Relaxed point defects in Bi3In5Se12 (Ia-3d)

Each is one defect in a periodic cell, named by the atoms that it adds and removes. Nearby atoms may have rearranged, and its site needn't be the most stable one. Unless it was free, the lattice is the bulk crystal's, which may come from another functional.

As in place of one Se atom (AsBi12In20Se47, charge -1), loosely relaxed in r2SCAN:
80
Lattice="8.2782 8.2782 -8.2782 8.2782 8.2782 8.2782 8.2782 -8.2782 -8.2782" pbc="T T T"
Se 16.167 1.08 -14.04
In 14.343 0.053 -12.538
Se 18.223 3.095 -11.995
Se 12.725 1.662 -11.396
In 16.734 4.135 -10.187
Se 11.259 4.459 -9.919
Se 10.755 -0.329 -9.195
Se 9.333 -5.77 -8.664
Se 15.585 2.497 -8.616
Se 17.655 5.852 -8.538
Bi 20.531 6.282 -8.438
In 8.262 -8.256 -8.261
In 12.254 6.103 -8.21
In 12.37 -1.965 -8.085
Bi 12.061 2.045 -7.95
Se 9.197 2.569 -7.736
Se 19.117 8.826 -7.376
Se 14.067 -0.265 -7.204
Se 10.772 7.944 -7.227
Se 19.679 3.591 -6.72
Se 11.341 -3.765 -6.606
Se 13.384 4.465 -6.618
Bi 8.252 -4.156 -6.168
Bi 16.793 3.607 -6.125
In 8.293 4.323 -6.038
Se 8.543 -1.152 -5.788
As 17.124 0.868 -5.77
Se 16.221 7.409 -5.798
Se 21.007 6.655 -5.338
Se 11.818 1.588 -5.164
Se 12.8 9.949 -5.158
Se 18.155 11.421 -4.713
Se 6.615 3.194 -4.485
Bi 18.591 8.587 -4.523
Se 9.947 5.332 -4.377
Bi 14.883 -0.063 -4.336
In 12.375 4.078 -4.172
In 20.692 4.183 -4.211
In 20.666 12.37 -4.171
In 10.219 -0.155 -4.102
Bi 10.351 8.387 -4.103
In 14.614 8.478 -4.124
Bi 6.245 -0.398 -3.802
Se 14.898 2.935 -3.808
Se 18.202 5.127 -3.846
Se 6.701 -3.222 -3.588
Se 12.999 6.657 -3.215
Se 11.986 -1.673 -3.068
Se 3.903 1.686 -2.998
Se 8.595 1.01 -2.511
Se 7.752 7.353 -2.543
Se 16.317 9.444 -2.481
In 16.612 4.004 -2.215
Bi 7.899 4.481 -2.065
Bi 16.603 12.504 -1.849
Se 11.503 3.772 -1.659
Se 13.516 12.084 -1.652
Se 5.053 4.71 -1.61
Se 10.817 8.59 -1.189
Se 14.096 0.337 -1.06
Se 5.715 -0.538 -0.957
Se 15.601 5.707 -0.536
Bi 12.758 6.212 -0.427
In 12.481 10.281 -0.162
Bi 4.072 2.073 -0.077
In 8.266 0.073 -0.023
In 12.661 2.16 -0.046
In 8.339 8.282 0.007
In 16.525 8.263 -0.03
Se 7.092 2.529 0.269
Se 9.287 5.759 0.26
Se 15.559 14.072 0.418
Se 14.051 8.591 0.93
Se 13.587 3.843 1.653
In 8.164 4.182 1.928
Se 12.146 6.596 3.198
Se 6.664 5.232 3.716
In 4.165 4.166 4.138
In 10.532 8.278 4.256
Se 8.752 7.234 5.81

As in place of one Se atom (AsBi12In20Se47, charge +1), relaxed in r2SCAN:
80
Lattice="8.2782 8.2782 -8.2782 8.2782 8.2782 8.2782 8.2782 -8.2782 -8.2782" pbc="T T T"
Se 16.139 0.931 -14.121
In 14.391 -0.18 -12.607
Se 18.177 3.134 -12.062
Se 12.83 1.659 -11.606
In 16.738 4.259 -10.268
Se 11.328 4.402 -9.987
Se 10.878 -0.323 -9.312
Se 15.548 2.529 -8.771
Bi 12.601 2.116 -8.682
Se 9.414 -5.761 -8.57
Se 17.786 5.726 -8.448
In 12.338 6.037 -8.271
Bi 20.76 6.635 -8.291
In 16.568 8.167 -8.344
In 8.429 0.03 -8.226
In 12.573 -1.772 -8.025
Se 9.234 2.59 -7.812
Se 10.837 7.829 -7.257
Se 19.125 8.841 -7.305
Se 14.288 -0.113 -7.033
Se 11.468 -3.586 -6.567
Se 13.303 4.315 -6.633
In 8.128 4.271 -6.194
Bi 8.369 -3.979 -6.148
Bi 16.295 4.068 -6.06
As 17.71 1.602 -5.979
Se 8.688 -1.138 -5.761
Se 16.229 7.369 -5.804
Se 20.896 6.513 -5.312
Se 12.712 9.874 -5.195
Se 11.867 1.466 -5.102
Se 18.14 11.416 -4.689
Se 6.595 3.224 -4.455
Se 9.864 5.196 -4.505
Bi 10.159 8.064 -4.406
Bi 18.545 8.613 -4.385
In 14.523 8.392 -4.201
In 12.336 3.944 -4.125
In 10.195 -0.083 -3.951
Bi 14.085 -0.083 -3.982
In 12.443 12.258 -4.043
Se 18.15 5.049 -3.909
Bi 6.116 -0.35 -3.779
Se 14.915 2.88 -3.783
Se 6.69 -3.158 -3.682
Se 13.018 6.517 -3.286
Se 11.92 -1.727 -2.957
Se 3.93 1.678 -2.83
Se 7.729 7.323 -2.49
Se 16.23 9.336 -2.509
Se 8.549 1.054 -2.418
In 16.667 3.926 -2.156
Bi 7.93 4.532 -2.022
Bi 16.337 12.21 -1.898
Se 11.337 3.867 -1.658
Se 5.082 4.788 -1.543
Se 13.454 11.988 -1.506
Se 10.834 8.47 -1.329
Se 5.781 -0.622 -0.984
Se 14.067 0.567 -1.017
Se 15.722 5.727 -0.56
Bi 12.872 6.195 -0.457
In 12.551 9.998 -0.217
In 0.174 -0.017 -0.11
In 12.474 2.324 0.006
Bi 4.245 2.459 0.102
In 8.555 8.413 0.13
Se 15.498 14.146 0.287
Se 7.149 2.479 0.36
Se 9.231 5.819 0.419
Se 14.186 8.458 0.958
Se 13.584 3.928 1.648
Se 11.271 11.272 1.662
In 8.063 4.211 2.023
Se 12.012 6.776 3.254
Se 6.547 5.141 3.868
In 12.333 4.241 4.036
In 12.334 12.271 4.097
In 10.395 8.491 4.34
Se 8.59 7.33 5.67

As in place of one Se atom (AsBi12In20Se47, charge +3), relaxed in r2SCAN:
80
Lattice="8.2782 8.2782 -8.2782 8.2782 8.2782 8.2782 8.2782 -8.2782 -8.2782" pbc="T T T"
Se 15.979 1.157 -14.18
In 14.247 -0.09 -12.765
Se 18.233 3.117 -11.976
Se 12.664 1.572 -11.624
In 16.586 4.128 -10.252
Se 11.543 4.387 -9.884
Se 9.286 -5.786 -8.991
Se 11.046 -0.007 -8.985
Se 17.728 5.909 -8.721
Se 15.391 2.618 -8.563
Bi 20.822 6.647 -8.495
In 16.446 0.182 -8.37
In 8.345 0.157 -8.18
In 12.315 6.237 -8.222
In 12.326 -1.979 -8.016
Bi 12.351 2.124 -7.758
Se 9.359 2.66 -7.633
Se 19.044 8.855 -7.418
Se 10.81 8.09 -7.275
Se 14.125 -0.369 -6.958
Bi 8.826 -3.89 -6.675
Se 11.636 -3.949 -6.494
Se 19.062 2.961 -6.531
Se 13.403 4.811 -6.367
Bi 16.41 4.855 -6.402
In 8.184 4.424 -6.155
Se 16.032 7.615 -5.884
As 17.542 1.232 -5.848
Se 8.81 -1.033 -5.726
Se 20.874 6.518 -5.532
Se 12.186 1.738 -4.824
Se 12.763 9.328 -4.683
Se 18.16 11.495 -4.67
Se 15.77 2.298 -4.637
Se 6.536 3.342 -4.543
Bi 18.487 8.648 -4.464
Se 9.797 5.507 -4.434
In 4.319 -4.27 -4.301
In 20.496 4.133 -4.275
Bi 9.912 8.541 -4.195
Bi 6.341 -0.479 -4.027
Bi 14.259 -0.498 -4.021
In 10.35 0.099 -3.995
In 12.079 4.298 -4.049
Se 18.081 5.362 -4.045
Se 6.779 -3.255 -3.846
In 14.576 7.823 -3.672
In 12.578 11.687 -3.526
Se 11.879 -1.785 -3.12
Se 3.981 1.648 -3.128
Se 8.485 1.155 -2.636
Se 14.01 5.483 -2.608
In 16.433 4.045 -2.532
Se 7.513 7.362 -2.544
Se 16.317 9.299 -2.451
Bi 7.758 4.467 -2.106
Bi 16.991 12.496 -1.971
Se 4.87 4.758 -1.695
Se 10.963 3.86 -1.586
Se 10.684 8.399 -1.258
Se 14.107 0.65 -1.179
Se 5.782 -0.564 -1.141
Se 13.393 11.986 -1.071
Se 16.962 5.858 -0.622
Bi 4.017 2.24 -0.324
In 8.23 0.152 -0.203
In 12.399 2.312 -0.135
In 0.077 0.038 -0.018
In 12.337 9.949 -0.006
Bi 11.986 6.024 0.207
Se 15.549 14.178 0.223
Se 7.009 2.577 0.282
Se 9.028 5.936 0.561
Se 14.059 8.294 0.948
Se 13.639 3.963 1.371
In 7.976 4.123 2.085
Se 12.024 6.508 3.178
Se 6.465 4.85 4.055
In 10.516 8.238 4.349
Se 8.696 7.134 5.714

As in place of one Se atom (AsBi12In20Se47, atomic moments summing to 0.7 μB), relaxed in r2SCAN:
80
Lattice="8.2782 8.2782 -8.2782 8.2782 8.2782 8.2782 8.2782 -8.2782 -8.2782" pbc="T T T"
Se 16.18 0.942 -14.114
In 14.398 -0.14 -12.615
Se 18.177 3.154 -12.045
Se 12.824 1.656 -11.591
In 16.728 4.276 -10.244
Se 11.309 4.38 -9.974
Se 10.861 -0.337 -9.319
Se 15.527 2.542 -8.768
Se 9.411 -5.757 -8.586
Bi 12.561 2.075 -8.553
Se 17.824 5.725 -8.44
In 16.586 8.139 -8.36
In 12.337 6.03 -8.301
In 8.417 0.032 -8.236
Bi 20.791 6.726 -8.22
In 12.549 -1.793 -8.039
Se 9.225 2.586 -7.807
Se 10.849 7.827 -7.263
Se 19.115 8.878 -7.285
Se 14.275 -0.133 -7.076
Se 11.464 -3.608 -6.572
Se 13.321 4.345 -6.635
In 8.121 4.26 -6.184
Bi 8.36 -4.01 -6.134
Bi 16.303 4.115 -6.057
As 17.7 1.609 -5.995
Se 8.678 -1.158 -5.783
Se 16.232 7.373 -5.809
Se 20.916 6.511 -5.282
Se 12.715 9.882 -5.184
Se 11.839 1.48 -5.149
Se 18.147 11.419 -4.696
Se 6.595 3.192 -4.454
Se 9.868 5.178 -4.499
Bi 10.2 8.038 -4.403
Bi 18.603 8.618 -4.373
In 14.538 8.401 -4.204
In 12.354 3.943 -4.13
In 10.191 -0.105 -3.988
Bi 14.017 -0.066 -4.027
In 12.442 12.281 -4.038
Se 18.148 5.044 -3.906
Bi 6.095 -0.34 -3.795
Se 14.916 2.864 -3.812
Se 6.69 -3.153 -3.682
Se 13.019 6.522 -3.302
Se 11.928 -1.704 -2.961
Se 3.917 1.645 -2.821
Se 7.74 7.318 -2.512
Se 16.234 9.349 -2.506
Se 8.568 1.043 -2.435
In 16.642 3.92 -2.173
Bi 7.931 4.526 -2
Bi 16.324 12.217 -1.907
Se 11.355 3.854 -1.655
Se 5.082 4.769 -1.544
Se 13.447 12.003 -1.507
Se 10.854 8.47 -1.34
Se 5.797 -0.635 -0.994
Se 14.078 0.587 -0.979
Se 15.71 5.723 -0.576
Bi 12.871 6.196 -0.465
In 12.561 10.007 -0.225
In 0.174 -0.018 -0.108
In 12.498 2.341 0.04
Bi 4.249 2.436 0.109
In 8.545 8.437 0.078
Se 7.154 2.467 0.343
Se 15.505 14.144 0.301
Se 9.216 5.82 0.41
Se 14.179 8.455 0.961
Se 13.585 3.97 1.663
Se 11.284 11.261 1.669
In 8.065 4.195 2.016
Se 11.995 6.772 3.263
Se 6.559 5.124 3.863
In 12.332 4.239 4.067
In 12.332 12.25 4.113
In 10.36 8.492 4.331
Se 8.569 7.328 5.678

As in place of one Se atom (AsBi12In20Se47, charge +2, atomic moments summing to 0.6 μB), relaxed in r2SCAN:
80
Lattice="8.2782 8.2782 -8.2782 8.2782 8.2782 8.2782 8.2782 -8.2782 -8.2782" pbc="T T T"
Se 15.969 1.057 -14.135
In 14.302 -0.149 -12.581
In 12.349 -4.05 -12.348
Se 18.205 3.059 -11.927
Se 12.842 1.655 -11.4
In 16.6 4.203 -10.277
Se 11.431 4.489 -9.919
Se 10.833 -0.226 -9.16
Se 9.311 -5.712 -8.735
Se 17.725 5.892 -8.655
Se 15.576 2.591 -8.553
Bi 12.642 2.08 -8.508
Bi 20.793 6.725 -8.528
In 16.59 0.049 -8.363
In 12.431 6.195 -8.259
In 12.411 -1.982 -8.117
In 8.224 0.213 -8.104
Se 9.296 2.643 -7.747
Se 10.812 7.965 -7.36
Se 19.151 8.81 -7.337
Se 14.126 -0.299 -7.121
Bi 8.685 -3.836 -6.463
Se 11.503 -3.741 -6.469
Se 19.065 2.966 -6.468
Se 13.495 4.597 -6.537
Bi 16.446 4.762 -6.332
In 8.059 4.29 -6.183
As 17.607 1.135 -5.937
Se 16.2 7.579 -5.782
Se 8.749 -0.944 -5.662
Se 20.815 6.579 -5.348
Se 12.176 1.726 -5.029
Se 12.691 9.612 -5.018
Se 15.906 2.24 -4.59
Se 9.766 5.45 -4.592
Se 6.482 3.176 -4.54
Se 18.147 11.343 -4.478
In 12.037 4.264 -4.244
Bi 9.896 8.475 -4.212
Bi 14.207 -0.246 -4.087
In 10.369 0.208 -4.01
Bi 6.274 -0.404 -3.895
In 14.394 8.084 -3.935
Se 18.065 5.255 -3.764
Bi 18.419 8.199 -3.825
In 12.525 11.949 -3.785
Se 6.661 -3.185 -3.73
Se 11.859 -1.697 -3.063
Se 3.809 1.675 -2.987
Se 13.721 5.828 -2.849
Se 8.537 1.189 -2.544
Se 7.712 7.297 -2.53
Se 16.117 9.279 -2.414
In 16.199 4.004 -2.315
Bi 16.752 12.492 -1.952
Bi 8.033 4.238 -1.838
Se 11.095 3.908 -1.684
Se 5.077 4.658 -1.582
Se 10.851 8.353 -1.3
Se 13.397 12.046 -1.294
Se 14.115 0.71 -1.23
Se 5.857 -0.462 -1.007
Se 16.046 5.84 -0.345
Bi 3.868 2.076 -0.197
In 0.07 0.04 -0.065
In 8.391 0.199 -0.079
In 12.339 2.309 -0.133
Bi 12.497 6.135 -0.079
In 12.293 10.121 -0.096
Se 15.501 14.191 0.264
Se 7.16 2.579 0.413
Se 9.218 5.823 0.516
Se 13.957 8.529 1.037
Se 13.568 3.819 1.517
In 8.179 4.148 2.181
Se 12.109 6.572 3.152
Se 6.493 5.008 3.938
In 12.385 4.064 3.999
In 10.505 8.176 4.331
Se 8.62 7.182 5.692

Cd in place of one In atom (Bi12CdIn19Se48, charge -1), loosely relaxed in r2SCAN:
80
Lattice="8.2782 8.2782 -8.2782 8.2782 8.2782 8.2782 8.2782 -8.2782 -8.2782" pbc="T T T"
Se 16.02 0.952 -14.025
In 14.345 -0.021 -12.306
Se 18.168 2.97 -12.094
Se 12.729 1.673 -11.258
In 16.466 3.941 -10.442
Se 11.461 4.648 -9.876
Se 10.837 -0.5 -9.211
Se 17.447 5.728 -8.824
Se 9.242 -5.804 -8.626
Se 15.497 2.461 -8.607
Bi 20.306 6.229 -8.641
In 8.272 0.078 -8.265
In 12.539 -2.189 -8.245
Bi 12.489 2.074 -8.162
In 12.436 6.33 -8.161
Se 9.481 2.532 -7.883
Se 19.063 8.614 -7.388
Se 14.07 -0.416 -7.211
Se 10.744 7.952 -7.108
Se 19.512 3.85 -6.653
Se 11.386 -3.789 -6.618
Se 13.489 4.567 -6.628
In 8.447 4.23 -6.259
Bi 7.956 -4.506 -6.195
Bi 16.551 4.392 -6.174
Se 8.587 -0.968 -5.822
Se 16.982 0.988 -5.795
Se 16.34 7.216 -5.8
Se 12.055 1.647 -5.197
Se 20.988 6.651 -5.143
Se 12.896 9.886 -5.042
Se 6.67 3.224 -4.661
Bi 6.157 0.34 -4.498
Se 18.232 11.419 -4.523
Se 9.938 5.205 -4.448
Bi 14.767 -0.097 -4.185
In 10.207 0.164 -4.201
In 20.66 4.161 -4.187
In 12.339 -4.116 -4.129
In 12.423 4.115 -4.128
Cd 14.653 8.17 -4.055
Bi 10.457 8.268 -4.053
Se 6.637 -3.188 -3.821
Se 14.932 3.076 -3.797
Bi 18.642 8.061 -3.763
Se 18.136 5.151 -3.593
Se 11.831 -1.589 -3.175
Se 3.804 1.652 -3.239
Se 12.807 6.607 -3.091
Se 8.555 1.175 -2.506
Se 7.84 7.208 -2.503
Se 16.296 9.357 -2.43
Bi 8.107 4.208 -2.069
In 16.398 4.094 -1.978
Bi 16.9 12.532 -1.988
Se 5.205 4.41 -1.658
Se 13.388 12.1 -1.673
Se 11.398 3.697 -1.645
Se 14.103 0.208 -1.178
Se 10.759 8.652 -1.07
Se 5.752 -0.286 -0.965
Se 15.412 5.813 -0.338
In 12.48 1.909 -0.18
Bi 12.485 6.053 -0.221
In 12.259 10.477 -0.063
In 8.264 0.038 -0.028
In 8.262 8.244 -0.015
Se 9.317 5.757 0.328
Se 15.625 14.026 0.306
Bi 4.376 2.021 0.463
Se 7.253 2.558 0.549
Se 14.003 8.852 0.956
Se 13.408 3.582 1.563
In 8.311 4.289 2.165
Se 12.176 6.595 2.942
Se 6.617 5.256 3.841
In 10.506 8.23 3.965
In 12.416 4.154 4.124
Se 8.856 7.254 5.71
In 8.271 8.261 8.263

Cd in place of one In atom (Bi12CdIn19Se48, charge +1), relaxed in r2SCAN:
80
Lattice="8.2782 8.2782 -8.2782 8.2782 8.2782 8.2782 8.2782 -8.2782 -8.2782" pbc="T T T"
In 16.513 -0.013 -16.418
Se 16.327 1.089 -13.979
In 14.629 -0.033 -12.457
Se 18.17 3.39 -11.951
Se 12.951 1.61 -11.417
In 16.621 4.375 -10.182
Se 11.439 4.383 -9.893
Se 10.471 -0.04 -9.548
Se 15.699 2.359 -8.787
Se 9.287 -5.738 -8.601
In 12.035 -1.769 -8.518
Bi 12.869 2.107 -8.356
Se 17.572 5.88 -8.386
In 12.423 6.08 -8.226
In 16.353 8.298 -8.152
Bi 20.725 6.715 -8.1
Se 9.25 2.588 -7.755
Se 14.052 -0.47 -7.403
Se 19.068 8.95 -7.261
Se 10.696 7.626 -7.188
Se 11.311 -3.459 -6.696
Se 19.703 3.664 -6.749
Se 13.659 4.438 -6.683
Bi 16.814 3.767 -6.185
In 8.028 4.138 -6.131
Bi 8.452 -3.855 -5.908
Se 16.986 0.839 -5.867
Se 8.697 -1.021 -5.702
Se 16.294 7.514 -5.616
Se 12.383 10.005 -5.365
Se 12.042 1.492 -5.245
Se 21.15 6.637 -5.249
Se 9.952 4.93 -4.567
Bi 18.817 8.41 -4.462
Se 18.119 11.276 -4.455
Bi 14.449 -0.155 -4.415
Bi 10.394 7.82 -4.351
Cd 14.359 8.656 -4.447
Se 6.595 3.081 -4.321
In 12.576 3.966 -4.221
In 10.429 -0.106 -3.996
Se 18.176 5.104 -3.938
Bi 5.945 -0.271 -3.821
Se 15.012 2.875 -3.737
Se 6.596 -3.101 -3.608
Se 12.924 6.576 -3.425
Se 12.224 -1.71 -2.987
Se 3.681 1.628 -3.028
Se 7.824 6.934 -2.54
Se 8.774 0.986 -2.361
Se 15.335 9.895 -2.305
Bi 8.488 3.966 -2.095
In 16.617 4.114 -2.138
Bi 16.829 12.516 -1.83
Se 11.527 3.717 -1.717
Se 4.895 4.727 -1.668
Se 13.663 11.451 -1.697
Se 10.748 8.591 -1.257
Se 5.645 -0.395 -0.979
Se 14.042 0.518 -0.896
Se 15.548 5.915 -0.639
Bi 12.653 6.213 -0.57
Bi 3.876 2.566 -0.063
In 8.371 7.983 -0.116
In 16.422 8.446 0.101
In 12.339 10.051 0.103
In 12.595 2.319 0.17
Se 7.086 2.571 0.274
Se 15.372 14.034 0.377
Se 9.514 5.632 0.456
Se 13.977 8.427 1.189
Se 13.561 4.074 1.675
In 8.239 4.06 2.022
Se 11.946 6.648 3.362
Se 6.671 5.125 3.76
In 4.181 4.121 4.053
In 12.357 4.076 4.071
In 12.348 12.304 4.094
In 10.24 8.26 4.335
Se 8.504 7.256 5.889

Cd in place of one In atom (Bi12CdIn19Se48, atomic moments summing to 0.6 μB), relaxed in r2SCAN:
80
Lattice="8.2782 8.2782 -8.2782 8.2782 8.2782 8.2782 8.2782 -8.2782 -8.2782" pbc="T T T"
Se 16.413 1.075 -13.976
In 12.542 4.069 -12.484
In 12.451 -4.084 -12.44
In 14.7 0.018 -12.397
Se 18.269 3.095 -11.79
Se 12.936 1.586 -11.394
In 16.479 4.177 -10.289
Se 11.655 4.441 -9.94
Se 10.75 -0.294 -9.36
Se 9.135 -5.715 -8.814
Bi 12.721 2.213 -8.58
Se 15.554 2.482 -8.558
Se 17.497 5.834 -8.619
In 12.662 6.291 -8.504
In 12.197 -2.176 -8.393
In 8.287 0.087 -8.279
Cd 24.44 8.371 -8.173
Bi 20.851 6.201 -7.968
Se 9.326 2.57 -7.932
Se 10.712 7.83 -7.854
Se 13.974 -0.607 -7.285
Se 19.047 8.602 -7.101
Se 11.222 -3.819 -6.682
Se 19.649 3.804 -6.592
Se 13.45 4.713 -6.644
Bi 8.284 -4.178 -6.427
Bi 16.261 4.556 -6.162
In 8.26 4.002 -6.101
Se 8.67 -0.974 -5.814
Se 16.029 7.384 -5.741
Se 16.812 0.914 -5.642
Se 12.092 1.702 -5.292
Se 12.607 9.807 -5.28
Se 21.229 6.698 -5.153
Bi 14.173 -0.19 -4.502
Se 9.922 5.18 -4.538
Se 6.615 2.974 -4.427
Se 18.285 11.348 -4.39
In 10.439 0.026 -4.283
Bi 6.38 -0.009 -4.179
In 12.378 4.177 -4.086
In 14.271 8.298 -4.068
Bi 18.437 8.326 -4.013
Se 6.718 -3.081 -3.823
Se 14.886 3.247 -3.809
Se 18.213 5.351 -3.807
Bi 10.322 8.548 -3.659
Se 11.986 -1.732 -3.28
Se 3.516 1.627 -3.248
Se 12.737 6.629 -2.897
Se 8.825 1.05 -2.562
Se 16.069 9.321 -2.536
Se 7.953 7.235 -2.356
In 16.515 4.342 -2.18
Bi 8.56 3.948 -1.995
Bi 16.326 12.403 -1.866
Se 5.132 4.511 -1.694
Se 13.452 12.031 -1.709
Se 11.388 3.691 -1.576
Se 5.886 -0.174 -1.178
Se 13.883 0.257 -1.185
Se 10.8 8.727 -0.78
Bi 3.726 1.985 -0.492
Se 15.537 5.832 -0.341
In 8.361 0.101 -0.027
In 12.393 1.936 0.022
In 12.518 10.464 0.091
Bi 12.392 6.278 0.154
In 8.268 8.157 0.193
Se 7.349 2.568 0.375
Se 9.442 5.727 0.44
Se 15.422 13.943 0.518
Se 14.066 8.681 1.055
Se 13.537 3.639 1.583
In 8.438 4.058 2.139
Se 12.089 6.604 3.112
Se 6.729 5.15 3.768
In 4.184 4.074 3.987
In 10.203 8.023 4.156
Se 9.069 6.959 6.19
